Relaxed structures from a DFT study of these cases:
- an O vacancy with added Cl near the interface of amorphous HfO2 on amorphous In2O3
- an O vacancy near the interface of amorphous HfO2 on amorphous In2O3

They can include metastable forms and reference structures, such as a clean host or a free molecule. Learned potentials proposed many of the starting structures, and made any amorphous part.

A periodic cell (ClHf40In52O157, charge +2, net moment 1 μB), relaxed in HSE06:
250
Lattice="11 0 0 0 11 0 0 0 26.2338" pbc="T T T"
O 10.86 9.488 0.014
Hf 7.715 8.117 0.237
Hf 5.585 5.48 0.332
O 9.516 7.157 0.29
O 5.776 9.44 0.292
O 10.978 4.539 0.408
In 1.794 5.654 0.532
O 3.881 6.422 0.508
In 9.809 0.219 0.626
O 1.035 0.831 0.563
O 7.713 0.853 0.733
O 2.7 3.652 0.98
O 2.726 9.681 1.097
In 4.208 8.278 1.343
In 5.707 0.324 1.392
In 0.748 2.88 1.405
O 3.765 1.26 1.594
O 6.532 7.095 1.604
O 8.643 9.337 1.676
O 9.899 1.946 1.901
In 10.741 8.295 1.879
In 7.929 2.814 2.013
O 1.512 7.181 2.048
O 5.566 4.586 2.098
In 2.099 0.136 2.443
O 6.095 2.005 2.617
In 4.191 3.054 2.675
O 0.985 4.698 2.893
O 8.233 4.631 3.126
O 0.23 10.105 3.064
O 1.334 1.914 3.287
O 4.239 7.518 3.328
In 7.488 9.207 3.341
O 5.638 10.188 3.254
In 6.479 5.938 3.407
In 10.156 5.306 3.593
In 2.371 6.401 3.747
O 10.04 7.398 3.705
In 10.28 1.426 3.938
O 8.248 1.942 4.051
O 3.477 4.486 4.142
O 7.176 7.561 4.441
In 6.343 0.939 4.53
O 2.69 10.516 4.491
O 4.342 1.986 4.622
In 1.571 3.568 4.63
O 10.411 3.406 4.805
In 4.231 9.021 4.805
In 0.805 9.533 5.015
O 7.896 10.413 4.954
In 8.194 3.64 5.304
O 6.345 5.009 5.338
O 2.25 7.989 5.252
O 1.272 5.546 5.541
In 8.954 7.488 5.582
O 10.72 0.407 5.677
O 9.205 5.464 5.668
In 4.771 3.684 5.784
In 3.21 0.849 6.082
O 6.685 2.407 6.155
O 5.123 10.706 6.16
O 1.847 2.498 6.384
O 10.373 8.822 6.445
O 4.642 7.902 6.587
In 9.022 10.488 6.647
In 10.769 4.848 6.925
In 2.59 6.671 6.943
In 5.995 6.307 7.057
O 7.578 7.845 7.13
O 4.151 5.175 7.187
In 0.382 1.5 7.498
O 4.224 2.311 7.459
O 9.796 3.01 7.492
O 1.905 10.843 7.559
In 6.005 1.243 7.73
In 5.775 9.27 7.81
O 1.558 4.956 8.12
O 7.454 10.691 8.053
O 10.052 6.28 8.314
O 7.234 5.149 8.431
O 10.173 10.992 8.395
In 3.003 3.603 8.517
O 1.665 7.622 8.533
In 0.41 9.23 8.56
In 8.257 7.063 8.969
O 4.726 10.83 8.966
O 5.965 7.653 9.122
O 1.597 2.108 9.325
In 8.926 3.388 9.317
In 2.724 0.276 9.513
O 6.596 2.177 9.477
In 0.677 6.028 9.665
O 9.574 8.746 9.746
In 6.136 4.228 9.925
In 8.686 10.722 9.992
O 4.156 4.261 10.128
O 10.568 4.314 10.136
O 1.454 9.899 10.371
O 9.47 1.688 10.635
In 5.608 0.769 10.756
O 6.731 10.013 10.81
In 0.509 2.794 11.047
O 7.879 4.005 10.982
O 7.973 7.391 11.062
In 5.672 8.18 11.109
O 3.645 1.088 11.255
O 3.683 7.369 11.331
O 0.543 7.125 11.438
O 1.787 4.672 11.552
In 2.049 8.585 11.834
In 3.707 5.36 11.913
In 9.759 8.233 11.88
Cl 6.259 5.877 12.041
O 9.005 10.229 12.105
In 8.268 2.482 12.286
O 6.672 1.184 12.461
O 1.071 1.856 12.804
In 3.172 2.175 12.948
In 0.474 5.556 12.95
O 10.089 3.956 13.02
O 4.435 3.747 13.131
O 5.76 8.778 13.155
In 7.137 10.286 13.206
O 0.219 9.059 13.318
O 9.657 6.847 13.501
O 3.09 9.103 13.52
In 10.206 10.832 13.692
O 9.287 1.674 13.97
In 8.595 5.153 13.974
O 7.237 3.471 14.086
O 1.513 4.134 14.331
O 4.108 6.11 14.259
O 3.681 1.028 14.565
Hf 0.154 2.734 14.595
Hf 4.501 8.175 14.731
O 8.832 9.415 14.704
O 0.893 6.573 14.771
In 2.244 10.488 14.769
Hf 5.368 4.369 14.863
O 6.916 5.866 14.869
O 6.92 0.381 15.14
O 0.53 0.623 15.12
Hf 10.517 8.043 15.203
Hf 7.911 2.21 15.607
O 9.587 3.802 15.59
Hf 2.477 5.58 15.593
O 1.209 8.968 15.749
O 6.192 8.421 15.794
O 3.59 3.88 15.931
O 3.875 9.819 16.032
Hf 4.909 0.648 16.198
O 5.898 2.658 16.201
O 9.203 6.54 16.296
O 3.337 7.297 16.342
O 9.16 0.886 16.545
Hf 8.096 10.116 16.535
O 0.823 2.534 16.599
Hf 7.065 6.876 16.623
O 5.59 5.399 16.841
O 10.055 9.431 16.955
Hf 0.092 0.814 17.426
Hf 9.347 4.768 17.366
O 1.775 5.105 17.403
Hf 2.249 8.592 17.421
O 8.008 3.247 17.457
O 6.248 10.744 17.466
O 3.629 1.193 17.593
Hf 2.555 3.159 17.663
O 7.851 8.423 17.782
O 1.5 10.462 17.938
Hf 6.212 3.999 18.051
O 0.646 7.519 18.102
O 7.646 5.608 18.31
O 4.391 3.401 18.579
O 10.619 4.482 18.792
O 8.461 10.442 18.812
O 1.499 1.733 18.931
Hf 9.93 8.647 18.864
O 10.085 1.584 19.045
Hf 6.562 9.712 19.14
O 3.206 9.111 19.18
O 5.847 7.856 19.343
Hf 2.925 0.198 19.4
Hf 1.208 5.862 19.38
O 2.135 3.934 19.644
O 3.119 6.357 19.56
O 9.005 7.242 19.926
O 4.976 10.765 19.919
O 6.094 4.486 20.109
Hf 0.239 2.957 20.152
Hf 7.119 6.426 20.284
O 10.473 9.941 20.279
Hf 8.943 0.615 20.447
Hf 4.013 7.733 20.508
O 7.203 1.812 20.62
Hf 4.084 3.661 20.55
O 0.45 7.467 20.607
O 3.646 1.707 20.817
O 7.193 10.238 21.065
O 0.283 4.926 21.176
O 1.914 10.76 21.203
O 8.432 5.128 21.279
O 9.596 2.474 21.354
O 5.451 6.726 21.507
Hf 5.641 0.779 21.574
Hf 9.891 6.535 21.85
Hf 0.831 9.113 21.751
Hf 7.435 3.503 21.855
O 1.099 2.482 21.988
O 3.197 4.73 21.982
O 7.791 7.561 22.044
O 2.751 8.097 22.027
O 5.367 2.846 22.166
O 9.309 0.121 22.394
O 9.996 8.517 22.648
O 4.249 10.923 22.734
Hf 2.48 1.076 22.815
Hf 8.044 9.555 22.902
Hf 1.318 4.447 23.011
O 6.427 4.819 23.158
O 0.686 6.476 23.152
Hf 10.23 1.775 23.297
Hf 6.418 6.837 23.404
O 6.771 0.333 23.512
O 8.205 2.79 23.529
Hf 4.421 4.401 23.629
O 6.141 8.862 23.632
O 0.817 0.589 23.808
O 2.994 2.825 23.814
O 1.129 9.032 23.833
O 9.284 6.245 23.92
O 10.766 3.64 23.997
O 4.516 6.445 23.961
Hf 2.584 7.312 23.999
O 2.484 5.22 24.503
Hf 4.999 10.301 24.547
Hf 10.457 7.861 24.698
O 8.56 8.986 24.805
O 3.133 0.448 24.863
O 3.486 8.923 24.917
O 9.352 1.112 25.024
Hf 7.427 1.756 25.104
In 9.417 4.697 25.314
O 6.882 6.554 25.394
O 4.996 3.872 25.501
Hf 1.747 10.13 25.54
O 5.481 1.107 25.593
O 1.246 7.322 25.594
In 3.557 2.241 25.876
O 7.854 3.58 26.197

A periodic cell (ClHf40In52O157, charge +1), relaxed in HSE06:
250
Lattice="11 0 0 0 11 0 0 0 26.2338" pbc="T T T"
O 10.874 9.491 0.041
Hf 7.713 8.137 0.241
O 9.514 7.157 0.292
O 5.804 9.456 0.287
O 0.01 4.542 0.412
Hf 5.562 5.502 0.352
O 3.873 6.46 0.547
In 9.844 0.234 0.615
O 1.066 0.826 0.582
In 1.796 5.686 0.561
O 7.744 0.849 0.743
O 2.724 3.666 0.998
O 2.765 9.664 1.123
In 5.738 0.333 1.397
In 0.778 2.893 1.429
In 4.287 8.298 1.421
O 3.787 1.261 1.607
O 6.511 7.15 1.667
O 8.64 9.301 1.722
O 9.928 1.948 1.898
In 10.696 8.297 1.925
In 7.96 2.81 2.029
O 5.569 4.599 2.115
O 1.458 7.183 2.095
In 2.124 0.123 2.459
O 6.116 2.012 2.634
In 4.199 3.051 2.692
O 1.004 4.697 2.918
O 8.302 4.654 3.011
O 0.214 10.129 3.093
O 5.654 10.162 3.227
O 1.371 1.908 3.301
In 6.594 5.855 3.429
O 4.189 7.538 3.388
In 7.462 9.11 3.374
In 10.168 5.291 3.638
In 2.352 6.4 3.783
O 10.017 7.396 3.774
In 10.309 1.378 3.911
O 8.271 1.918 4.075
O 3.489 4.457 4.177
In 6.35 0.896 4.518
O 7.164 7.489 4.528
O 2.668 10.49 4.503
O 4.342 1.935 4.634
In 1.576 3.56 4.661
O 10.437 3.357 4.785
In 4.198 8.986 4.894
In 0.786 9.515 5.045
O 7.859 10.358 4.974
O 2.233 7.978 5.318
O 6.414 4.89 5.363
In 8.304 3.481 5.496
O 1.259 5.528 5.569
O 10.703 0.398 5.682
O 9.208 5.401 5.674
In 8.952 7.43 5.693
In 4.793 3.622 5.796
In 3.182 0.816 6.091
O 6.683 2.289 6.185
O 5.083 10.612 6.169
O 1.827 2.508 6.443
O 10.341 8.823 6.471
In 8.998 10.49 6.65
O 4.646 7.81 6.664
In 10.746 4.844 6.998
In 6.037 6.199 7.045
In 2.592 6.636 6.996
O 4.17 5.107 7.199
O 7.552 7.713 7.239
O 9.627 2.993 7.399
In 0.329 1.484 7.505
O 4.207 2.239 7.465
O 1.876 10.832 7.538
In 5.956 1.139 7.733
In 5.798 9.159 7.862
O 1.542 4.956 8.141
O 7.416 10.618 8.068
O 10.029 6.354 8.279
O 10.125 0.001 8.388
In 2.909 3.508 8.47
O 7.223 5.008 8.503
O 1.633 7.602 8.548
In 0.325 9.171 8.584
O 4.685 10.745 8.972
In 8.232 6.984 9.174
O 1.501 2.064 9.327
In 8.718 3.331 9.29
O 6.017 7.607 9.269
In 2.651 0.233 9.505
O 6.584 2.158 9.458
In 0.601 6.001 9.69
O 9.519 8.771 9.749
O 10.455 4.207 9.901
In 6.009 4.179 9.962
In 8.636 10.674 10.009
O 4.027 4.156 10.107
O 1.377 9.883 10.366
O 9.322 1.643 10.61
In 5.558 0.722 10.726
O 6.671 9.956 10.83
In 0.362 2.812 11.054
O 7.734 3.965 11.127
In 5.422 8.24 11.134
O 3.604 1.036 11.224
O 8.407 6.718 11.233
O 3.499 7.361 11.304
O 1.606 4.66 11.441
O 0.496 7.097 11.435
In 3.507 5.31 11.84
Cl 5.911 5.899 11.914
In 9.695 8.185 11.859
In 1.92 8.602 11.899
O 8.89 10.167 12.203
In 8.2 2.355 12.316
O 6.53 1.155 12.464
O 1.061 1.876 12.768
In 3.154 2.117 12.927
O 10.018 3.921 12.863
In 8.278 5.345 12.933
In 0.392 5.517 12.97
O 4.322 3.763 13.091
O 5.718 8.733 13.155
In 7.026 10.286 13.233
O 0.205 9.054 13.253
O 3.083 9.121 13.527
O 9.701 6.798 13.567
In 10.15 10.749 13.775
O 9.291 1.631 13.946
O 7.205 3.468 13.987
O 1.459 4.148 14.324
O 4.147 6.117 14.278
O 3.692 1.003 14.559
Hf 0.136 2.703 14.592
O 7.087 5.887 14.626
O 1.091 6.646 14.598
Hf 5.435 4.401 14.758
Hf 4.464 8.158 14.772
In 2.232 10.475 14.807
O 8.965 9.317 14.909
O 6.975 0.372 15.125
O 0.523 0.605 15.094
Hf 10.569 7.885 15.131
Hf 7.95 2.308 15.562
O 9.639 3.697 15.617
Hf 2.523 5.554 15.562
O 6.174 8.372 15.764
O 1.143 8.958 15.784
O 3.622 3.881 15.904
O 3.863 9.822 16.066
Hf 4.937 0.684 16.186
O 5.926 2.683 16.157
O 9.404 6.572 16.349
Hf 7.239 6.878 16.401
O 3.326 7.29 16.361
O 9.173 1.002 16.536
O 0.902 2.493 16.559
O 5.72 5.438 16.639
Hf 8.178 10.217 16.617
O 10.18 9.825 17.248
Hf 9.401 4.748 17.306
O 1.766 5.117 17.375
Hf 2.279 8.626 17.421
O 6.238 10.723 17.433
Hf 0.097 0.776 17.451
O 8 3.282 17.454
O 3.707 1.255 17.609
Hf 2.566 3.159 17.632
O 7.968 8.444 17.708
O 1.658 10.527 17.878
Hf 6.224 4.079 17.967
O 0.672 7.559 18.129
O 7.661 5.673 18.213
O 4.398 3.521 18.541
O 10.628 4.477 18.784
O 1.515 1.737 18.942
Hf 9.987 8.655 18.894
O 8.36 10.521 18.864
O 10.101 1.579 19.07
Hf 6.529 9.739 19.142
O 3.229 9.106 19.214
Hf 2.953 0.223 19.396
Hf 1.216 5.866 19.365
O 5.864 7.88 19.373
O 2.137 3.943 19.631
O 3.137 6.334 19.582
O 9.021 7.242 19.939
O 4.989 10.828 19.904
Hf 0.254 2.965 20.145
O 6.141 4.514 20.057
Hf 7.145 6.438 20.229
O 10.473 9.959 20.307
Hf 8.931 0.645 20.464
Hf 4.099 3.712 20.519
Hf 4.029 7.714 20.526
O 7.21 1.838 20.649
O 0.459 7.496 20.614
O 3.667 1.756 20.806
O 7.151 10.254 21.101
O 0.295 4.954 21.17
O 1.937 10.777 21.207
O 8.433 5.161 21.298
O 9.605 2.508 21.36
O 5.48 6.696 21.509
Hf 5.641 0.817 21.576
Hf 0.848 9.135 21.767
Hf 7.447 3.531 21.862
Hf 9.892 6.565 21.853
O 1.108 2.506 21.997
O 3.203 4.74 21.984
O 7.801 7.597 22.046
O 2.767 8.1 22.041
O 5.377 2.898 22.154
O 9.301 0.147 22.408
O 10.008 8.542 22.667
O 4.259 10.954 22.742
Hf 2.483 1.097 22.823
Hf 8.039 9.573 22.906
Hf 1.321 4.474 23.008
O 6.453 4.819 23.207
O 0.683 6.495 23.168
Hf 10.239 1.802 23.293
Hf 6.449 6.836 23.399
O 6.774 0.344 23.54
O 8.21 2.786 23.526
Hf 4.433 4.413 23.627
O 6.15 8.862 23.653
O 0.822 0.607 23.799
O 3.018 2.831 23.829
O 1.145 9.047 23.848
O 9.272 6.27 23.933
O 10.766 3.671 23.997
O 4.535 6.457 23.964
Hf 2.602 7.324 24.011
O 2.493 5.236 24.503
Hf 5.015 10.317 24.552
Hf 10.464 7.879 24.709
O 8.57 9.011 24.826
O 3.139 0.45 24.882
O 3.506 8.934 24.916
O 9.378 1.136 25.03
Hf 7.449 1.767 25.112
In 9.43 4.726 25.339
O 6.867 6.573 25.429
O 4.991 3.902 25.518
O 5.496 1.13 25.611
O 1.262 7.347 25.608
Hf 1.781 10.11 25.572
In 3.571 2.249 25.888
O 7.881 3.575 26.198

A periodic cell (ClHf40In52O157, charge +3), relaxed in HSE06:
250
Lattice="11 0 0 0 11 0 0 0 26.2338" pbc="T T T"
O 10.849 9.479 0.005
Hf 7.716 8.11 0.214
Hf 5.56 5.471 0.28
O 9.51 7.156 0.288
O 5.769 9.449 0.294
O 10.953 4.523 0.395
In 1.779 5.625 0.484
O 3.856 6.403 0.507
In 9.793 0.207 0.636
O 1.01 0.815 0.573
O 7.691 0.853 0.744
O 2.672 3.629 0.977
O 2.709 9.652 1.11
In 4.213 8.262 1.314
In 5.68 0.322 1.39
In 0.713 2.86 1.396
O 3.741 1.246 1.595
O 6.477 7.117 1.566
O 8.622 9.336 1.667
O 9.866 1.937 1.929
In 10.735 8.277 1.85
In 7.895 2.808 1.996
O 5.554 4.567 2.047
O 1.477 7.121 2.031
In 2.072 0.119 2.441
O 6.071 1.992 2.636
In 4.179 3.047 2.651
O 0.921 4.64 2.893
O 8.185 4.636 3.127
O 0.221 10.065 3.058
O 1.281 1.881 3.3
O 4.247 7.48 3.324
In 7.447 9.234 3.315
O 5.586 10.191 3.287
In 6.373 5.976 3.351
In 10.114 5.304 3.561
In 2.362 6.374 3.708
O 10.011 7.387 3.674
In 10.237 1.448 3.976
O 8.211 1.964 4.077
O 3.452 4.473 4.108
O 7.112 7.575 4.406
O 2.665 10.507 4.521
In 6.312 0.948 4.558
O 4.302 1.974 4.634
In 1.563 3.537 4.598
In 4.205 9.015 4.783
O 10.375 3.424 4.901
In 0.771 9.511 5.002
O 7.87 10.416 4.952
In 8.084 3.706 5.241
O 2.237 7.972 5.212
O 6.26 5.014 5.263
O 1.261 5.534 5.512
In 8.903 7.521 5.504
O 10.693 0.408 5.703
O 9.149 5.499 5.678
In 4.715 3.663 5.792
In 3.176 0.848 6.105
O 6.632 2.442 6.186
O 5.102 10.742 6.23
O 1.825 2.498 6.368
O 10.325 8.81 6.431
O 4.612 7.932 6.614
In 8.995 10.49 6.656
In 10.759 4.758 6.804
In 5.959 6.327 6.926
In 2.548 6.66 6.889
O 4.097 5.19 7.141
O 7.524 7.896 7.069
In 0.369 1.525 7.523
O 4.178 2.327 7.52
O 1.885 10.867 7.622
O 9.909 3.057 7.711
In 5.969 1.256 7.781
In 5.756 9.304 7.822
O 1.494 4.962 8.129
O 7.45 10.723 8.078
O 7.104 5.261 8.344
O 10.144 0.026 8.428
O 1.535 7.635 8.413
O 9.814 5.862 8.49
In 2.996 3.672 8.565
In 0.438 9.342 8.572
In 8.187 7.169 8.906
O 4.721 10.785 9.098
O 1.61 2.134 9.322
O 6.09 7.82 9.261
In 9.178 3.904 9.441
In 2.756 0.324 9.577
O 6.455 2.15 9.552
In 0.597 6.145 9.566
O 9.639 8.648 9.676
In 6.128 4.178 9.781
In 8.672 10.863 9.988
O 4.191 4.517 10.077
O 1.5 9.891 10.391
O 10.799 4.499 10.629
O 9.512 1.865 10.673
In 5.55 0.869 10.934
O 7.802 4.117 10.946
O 6.766 10.129 10.902
In 0.531 2.624 11.048
O 8.294 6.834 11.024
In 5.509 8.447 11.127
O 3.575 1.239 11.338
O 3.727 7.371 11.349
O 0.693 7.034 11.449
In 9.842 8.22 11.787
O 2.085 4.184 11.877
In 2.059 8.592 11.895
In 3.787 5.387 11.978
Cl 7.062 6.473 12.029
O 9.127 10.228 11.97
In 8.309 2.663 12.341
O 6.802 1.265 12.503
In 0.498 5.373 12.81
O 0.886 1.673 12.859
In 3.04 2.468 13.022
O 4.685 3.797 13.061
O 10.002 3.991 13.198
O 5.761 8.918 13.166
O 0.283 9.095 13.233
In 7.27 10.347 13.214
O 9.65 6.949 13.459
O 3.14 9.179 13.503
In 10.37 10.964 13.476
O 9.258 1.653 14.005
O 4.059 6.143 14.134
O 7.322 3.56 14.206
In 8.67 5.286 14.232
O 1.536 3.991 14.371
O 3.647 1.167 14.557
O 8.876 9.522 14.586
Hf 0.101 2.683 14.686
O 6.769 5.985 14.747
O 0.868 6.491 14.652
Hf 4.531 8.223 14.72
In 2.284 10.571 14.761
Hf 5.423 4.367 14.87
O 6.913 0.385 15.148
Hf 10.567 8.106 15.059
O 0.504 0.58 15.186
Hf 2.466 5.579 15.55
Hf 7.925 2.172 15.652
O 9.607 3.704 15.733
O 1.275 8.944 15.665
O 6.244 8.471 15.773
O 3.613 3.91 15.9
O 3.914 9.848 15.978
Hf 4.924 0.676 16.171
O 5.907 2.655 16.214
O 9.085 6.384 16.185
O 3.367 7.286 16.3
Hf 8.098 10.062 16.475
O 9.163 0.829 16.585
O 0.842 2.513 16.641
Hf 7.03 6.866 16.607
O 5.618 5.377 16.832
O 10.012 9.235 16.847
Hf 0.103 0.812 17.442
O 1.788 5.103 17.374
Hf 2.234 8.563 17.39
O 7.992 3.187 17.549
Hf 9.308 4.71 17.453
O 6.264 10.752 17.457
O 3.625 1.173 17.579
Hf 2.568 3.157 17.65
O 7.83 8.381 17.77
O 1.466 10.417 17.92
Hf 6.206 3.978 18.073
O 0.663 7.49 18.091
O 7.626 5.601 18.324
O 4.392 3.373 18.577
O 10.641 4.467 18.816
Hf 9.921 8.62 18.836
O 8.507 10.383 18.787
O 1.513 1.706 18.941
O 10.087 1.581 19.055
O 3.205 9.086 19.136
Hf 6.576 9.696 19.11
O 5.847 7.844 19.336
Hf 2.931 0.173 19.383
Hf 1.228 5.846 19.375
O 2.144 3.917 19.629
O 3.14 6.334 19.558
O 9.018 7.217 19.907
O 4.974 10.72 19.917
O 6.083 4.471 20.12
Hf 0.253 2.932 20.162
Hf 7.114 6.417 20.287
O 10.487 9.911 20.259
Hf 8.949 0.587 20.437
Hf 4.081 3.638 20.549
Hf 4.019 7.731 20.491
O 7.207 1.789 20.613
O 0.465 7.433 20.603
O 3.66 1.678 20.803
O 7.208 10.221 21.04
O 0.295 4.9 21.185
O 1.925 10.734 21.193
O 8.435 5.106 21.263
O 9.599 2.45 21.361
O 5.444 6.721 21.51
Hf 5.64 0.756 21.559
Hf 0.833 9.09 21.733
Hf 7.442 3.479 21.847
Hf 9.901 6.507 21.837
O 1.109 2.455 21.988
O 3.196 4.708 21.982
O 7.792 7.543 22.029
O 2.76 8.077 22.021
O 5.368 2.824 22.164
O 9.315 0.095 22.383
O 9.998 8.493 22.634
O 4.251 10.907 22.732
Hf 2.478 1.046 22.811
Hf 8.044 9.535 22.885
Hf 1.319 4.421 23.012
O 6.432 4.8 23.148
O 0.685 6.457 23.157
Hf 10.227 1.747 23.299
Hf 6.423 6.818 23.395
O 6.772 0.311 23.504
O 8.205 2.778 23.533
Hf 4.428 4.37 23.613
O 6.144 8.841 23.634
O 0.815 0.566 23.81
O 2.991 2.8 23.808
O 1.133 9.014 23.819
O 9.282 6.224 23.908
O 10.769 3.61 23.996
O 4.53 6.409 23.989
Hf 2.589 7.295 23.988
O 2.479 5.202 24.505
Hf 4.997 10.286 24.54
Hf 10.457 7.841 24.679
O 8.562 8.969 24.789
O 3.124 0.42 24.866
O 3.49 8.899 24.923
O 9.34 1.087 25.027
Hf 7.416 1.734 25.095
In 9.398 4.662 25.284
O 6.898 6.532 25.384
O 4.98 3.842 25.49
Hf 1.739 10.098 25.535
O 5.469 1.095 25.586
O 1.248 7.325 25.586
In 3.534 2.222 25.865
O 7.839 3.561 26.187
